Relaxed crystal structures

Sc6SbSe3 (P21/m), relaxed in r2SCAN:
{"group": "P2_1/m", "cell": {"a": 11.295, "b": 3.846, "c": 11.436, "beta": 115.77}, "sites": [["Sc", "2e", 0.0518, 0.25, 0.4128], ["Sc", "2e", 0.138, 0.25, 0.9875], ["Sc", "2e", 0.4022, 0.25, 0.5351], ["Sc", "2e", 0.5685, 0.25, 0.9113], ["Sc", "2e", 0.7057, 0.25, 0.2728], ["Sc", "2e", 0.7813, 0.25, 0.753], ["Sb", "2e", 0.4231, 0.25, 0.2772], ["Se", "2e", 0.029, 0.25, 0.1622], ["Se", "2e", 0.3274, 0.25, 0.9054], ["Se", "2e", 0.7754, 0.25, 0.524]]}

Ta4SbSe (Pmma), relaxed in r2SCAN:
{"group": "Pmma", "cell": {"a": 4.825, "b": 4.812, "c": 10.745}, "sites": [["Ta", "2e", 0.25, 0, 0.0742], ["Ta", "2f", 0.25, 0.5, 0.9304], ["Ta", "2f", 0.25, 0.5, 0.2227], ["Ta", "2e", 0.25, 0, 0.7788], ["Sb", "2e", 0.25, 0, 0.3657], ["Se", "2f", 0.25, 0.5, 0.6722]]}

Ta4SbSe (Cmmm), relaxed in r2SCAN:
{"group": "Cmmm", "cell": {"a": 4.82, "b": 23.265, "c": 4.818}, "sites": [["Sb", "4i", 0, 0.081, 0], ["Se", "4j", 0, 0.4011, 0.5], ["Ta", "4i", 0, 0.2157, 0], ["Ta", "4j", 0, 0.282, 0.5], ["Ta", "4j", 0, 0.1477, 0.5], ["Ta", "4i", 0, 0.3525, 0]]}

Ta8SbSe (Pmm2), relaxed in r2SCAN:
{"group": "Pmm2", "cell": {"a": 4.761, "b": 4.784, "c": 16.367}, "sites": [["Sb", "1c", 0.5, 0, 0], ["Se", "1b", 0, 0.5, 0.0289], ["Ta", "1a", 0, 0, 0.098], ["Ta", "1d", 0.5, 0.5, 0.1011], ["Ta", "1c", 0.5, 0, 0.1955], ["Ta", "1b", 0, 0.5, 0.1996], ["Ta", "1a", 0, 0, 0.2946], ["Ta", "1d", 0.5, 0.5, 0.2943], ["Ta", "1c", 0.5, 0, 0.3904], ["Ta", "1b", 0, 0.5, 0.3897], ["Sb", "1a", 0, 0, 0.4939], ["Ta", "1d", 0.5, 0.5, 0.493], ["Ta", "1c", 0.5, 0, 0.5971], ["Ta", "1b", 0, 0.5, 0.5972], ["Ta", "1a", 0, 0, 0.6965], ["Ta", "1d", 0.5, 0.5, 0.6896], ["Ta", "1c", 0.5, 0, 0.7941], ["Ta", "1b", 0, 0.5, 0.793], ["Se", "1d", 0.5, 0.5, 0.86], ["Ta", "1a", 0, 0, 0.8896]]}

Ta8SbSe (Pmma), relaxed in r2SCAN:
{"group": "Pmma", "cell": {"a": 4.782, "b": 4.771, "c": 17.278}, "sites": [["Ta", "2e", 0.25, 0, 0.0457], ["Ta", "2f", 0.25, 0.5, 0.9539], ["Ta", "2f", 0.25, 0.5, 0.1395], ["Ta", "2e", 0.25, 0, 0.8602], ["Ta", "2e", 0.25, 0, 0.2337], ["Ta", "2f", 0.25, 0.5, 0.7699], ["Ta", "2f", 0.25, 0.5, 0.3256], ["Ta", "2e", 0.25, 0, 0.6754], ["Sb", "2e", 0.25, 0, 0.4156], ["Se", "2f", 0.25, 0.5, 0.6088]]}

Ta12Sb3Se2 (Cmmm), relaxed in r2SCAN:
{"group": "Cmmm", "cell": {"a": 4.807, "b": 30.99, "c": 4.762}, "sites": [["Sb", "2b", 0.5, 0, 0], ["Sb", "4i", 0, 0.0676, 0], ["Se", "4j", 0, 0.4151, 0.5], ["Ta", "4j", 0, 0.1203, 0.5], ["Ta", "4i", 0, 0.3788, 0], ["Ta", "4i", 0, 0.1715, 0], ["Ta", "4j", 0, 0.3258, 0.5], ["Ta", "4j", 0, 0.2236, 0.5], ["Ta", "4i", 0, 0.2764, 0]]}

Ta17Sb3Se4 (Cmm2), relaxed in r2SCAN:
{"group": "Cmm2", "cell": {"a": 9.608, "b": 9.625, "c": 10.054}, "sites": [["Sb", "4d", 0.2403, 0, 0], ["Se", "4e", 0, 0.2514, 0.0435], ["Ta", "2a", 0, 0, 0.1618], ["Ta", "2b", 0, 0.5, 0.1493], ["Ta", "4c", 0.25, 0.25, 0.1548], ["Ta", "4d", 0.2501, 0, 0.3139], ["Ta", "4e", 0, 0.2522, 0.3192], ["Ta", "2a", 0, 0, 0.473], ["Ta", "2b", 0, 0.5, 0.4753], ["Ta", "4c", 0.25, 0.25, 0.4685], ["Ta", "4d", 0.2453, 0, 0.6343], ["Ta", "4e", 0, 0.2447, 0.636], ["Se", "4c", 0.25, 0.25, 0.746], ["Sb", "2b", 0, 0.5, 0.778], ["Ta", "2a", 0, 0, 0.7883]]}

Ta31Sb4Se5 (P4), relaxed in r2SCAN:
{"group": "P4", "cell": {"a": 7.587, "c": 13.116}, "sites": [["Sb", "4d", 0.0989, 0.2966, 0], ["Se", "1b", 0.5, 0.5, 0.0269], ["Ta", "1a", 0, 0, 0.1206], ["Ta", "4d", 0.4029, 0.2025, 0.1169], ["Ta", "4d", 0.1, 0.2997, 0.2362], ["Ta", "1b", 0.5, 0.5, 0.2409], ["Ta", "1a", 0, 0, 0.3581], ["Ta", "4d", 0.3997, 0.1993, 0.358], ["Ta", "4d", 0.0992, 0.2991, 0.4821], ["Ta", "1b", 0.5, 0.5, 0.4809], ["Ta", "1a", 0, 0, 0.6081], ["Ta", "4d", 0.4011, 0.1983, 0.6011], ["Ta", "4d", 0.097, 0.2927, 0.7324], ["Ta", "1b", 0.5, 0.5, 0.7225], ["Se", "4d", 0.4052, 0.2036, 0.8119], ["Ta", "1a", 0, 0, 0.8637]]}

Ta31Sb5Se4 (P4), relaxed in r2SCAN:
{"group": "P4", "cell": {"a": 7.628, "c": 12.976}, "sites": [["Sb", "4d", 0.1018, 0.2966, 0], ["Sb", "1b", 0.5, 0.5, 0.003], ["Ta", "1a", 0, 0, 0.1201], ["Ta", "4d", 0.4018, 0.1983, 0.1192], ["Ta", "4d", 0.1002, 0.2996, 0.2379], ["Ta", "1b", 0.5, 0.5, 0.2387], ["Ta", "1a", 0, 0, 0.3596], ["Ta", "4d", 0.3998, 0.1997, 0.3596], ["Ta", "4d", 0.0991, 0.2993, 0.4841], ["Ta", "1b", 0.5, 0.5, 0.4831], ["Ta", "1a", 0, 0, 0.6107], ["Ta", "4d", 0.4016, 0.199, 0.6029], ["Ta", "4d", 0.0977, 0.2893, 0.7375], ["Ta", "1b", 0.5, 0.5, 0.731], ["Se", "4d", 0.4068, 0.2001, 0.8128], ["Ta", "1a", 0, 0, 0.866]]}

Ta4SbSe (P4mm), relaxed in r2SCAN:
{"group": "P4mm", "cell": {"a": 3.412, "c": 10.306}, "sites": [["Sb", "1b", 0.5, 0.5, 0], ["Ta", "1a", 0, 0, 0.1466], ["Ta", "1b", 0.5, 0.5, 0.2985], ["Ta", "1a", 0, 0, 0.4493], ["Ta", "1b", 0.5, 0.5, 0.6078], ["Se", "1a", 0, 0, 0.722]]}

Ta8SbSe (P4), relaxed in r2SCAN:
{"group": "P4", "cell": {"a": 7.575, "c": 16.347}, "sites": [["Sb", "4d", 0.0994, 0.2966, 0], ["Se", "1b", 0.5, 0.5, 0.0238], ["Ta", "1a", 0, 0, 0.0966], ["Ta", "4d", 0.4028, 0.2021, 0.0948], ["Ta", "4d", 0.102, 0.2994, 0.19], ["Ta", "1b", 0.5, 0.5, 0.1949], ["Ta", "1a", 0, 0, 0.2876], ["Ta", "4d", 0.399, 0.1936, 0.2874], ["Ta", "4d", 0.0996, 0.2991, 0.3875], ["Sb", "1b", 0.5, 0.5, 0.3875], ["Ta", "1a", 0, 0, 0.4851], ["Ta", "4d", 0.3988, 0.1917, 0.4867], ["Ta", "4d", 0.1019, 0.2976, 0.5848], ["Ta", "1b", 0.5, 0.5, 0.5837], ["Ta", "1a", 0, 0, 0.6861], ["Ta", "4d", 0.4007, 0.1986, 0.68], ["Ta", "4d", 0.0968, 0.2914, 0.786], ["Ta", "1b", 0.5, 0.5, 0.7776], ["Se", "4d", 0.4065, 0.2046, 0.8494], ["Ta", "1a", 0, 0, 0.889]]}

Ta8SbSe (P42/mmc), relaxed in r2SCAN:
{"group": "P4_2/mmc", "cell": {"a": 5.235, "c": 26.087}, "sites": [["Ta", "2c", 0, 0.5, 0], ["Sb", "4i", 0, 0.5, 0.201], ["Se", "4i", 0, 0.5, 0.4016], ["Ta", "4g", 0, 0, 0.0492], ["Ta", "4g", 0, 0, 0.1497], ["Ta", "2e", 0, 0, 0.25], ["Ta", "4k", 0.254, 0.5, 0.5], ["Ta", "8p", 0.5, 0.2492, 0.1985], ["Ta", "8p", 0.5, 0.2477, 0.4008]]}
